Relaxed structures: P63/mmc MoS2(0001) on Fm-3m HfO2(111)

4 cells of MoS2(0001) on 3 of HfO2(111), with [2-1-10] along [1-21]; the film is strained by −2.8% and −2.8% in the plane and +1.9% along its normal. The learned potential PET-MAD placed the film on the substrate, for up to three pairs of terminations. DFT then relaxed up to 6 Å on each side of the interface, with the rest of the substrate held and the rest of the film rigid, and the same atoms of each slab alone.

The strained slab of P63/mmc MoS2(0001) alone (16 Mo and 32 S atoms), relaxed in r2SCAN+rVV10:
48
Lattice="0 6.1702 0 -5.3435 -3.0851 0 0 0 35.84" pbc="T T F"
S -4.412 0.475 6.969
S -1.741 2.018 6.969
S -4.412 3.56 6.969
S -1.74 5.102 6.969
Mo -3.522 -1.069 8.553
Mo -0.851 0.473 8.553
Mo -3.523 2.016 8.553
Mo -0.851 3.558 8.552
S -4.413 0.475 10.135
S -1.741 2.017 10.135
S -4.412 3.56 10.135
S -1.741 5.103 10.135
S -3.52 -1.064 13.176
S -0.848 0.478 13.176
S -3.52 2.021 13.176
S -0.848 3.563 13.176
Mo -4.41 0.477 14.758
Mo -1.738 2.02 14.758
Mo -4.41 3.562 14.758
Mo -1.738 5.105 14.758
S -3.52 -1.065 16.341
S -0.848 0.477 16.341
S -3.52 2.02 16.341
S -0.848 3.562 16.341
S -4.414 0.474 19.501
S -1.742 2.017 19.501
S -4.414 3.559 19.501
S -1.742 5.102 19.501
Mo -3.524 -1.068 21.083
Mo -0.852 0.474 21.083
Mo -3.524 2.017 21.083
Mo -0.852 3.559 21.083
S -4.414 0.475 22.666
S -1.742 2.018 22.666
S -4.414 3.56 22.666
S -1.742 5.103 22.666
S -3.524 -1.06 25.705
S -0.852 0.482 25.705
S -3.524 2.025 25.705
S -0.852 3.568 25.705
Mo -4.414 0.479 27.287
Mo -1.742 2.022 27.287
Mo -4.414 3.565 27.287
Mo -1.742 5.107 27.287
S -3.523 -1.062 28.871
S -0.851 0.481 28.871
S -3.523 2.023 28.871
S -0.851 3.566 28.871
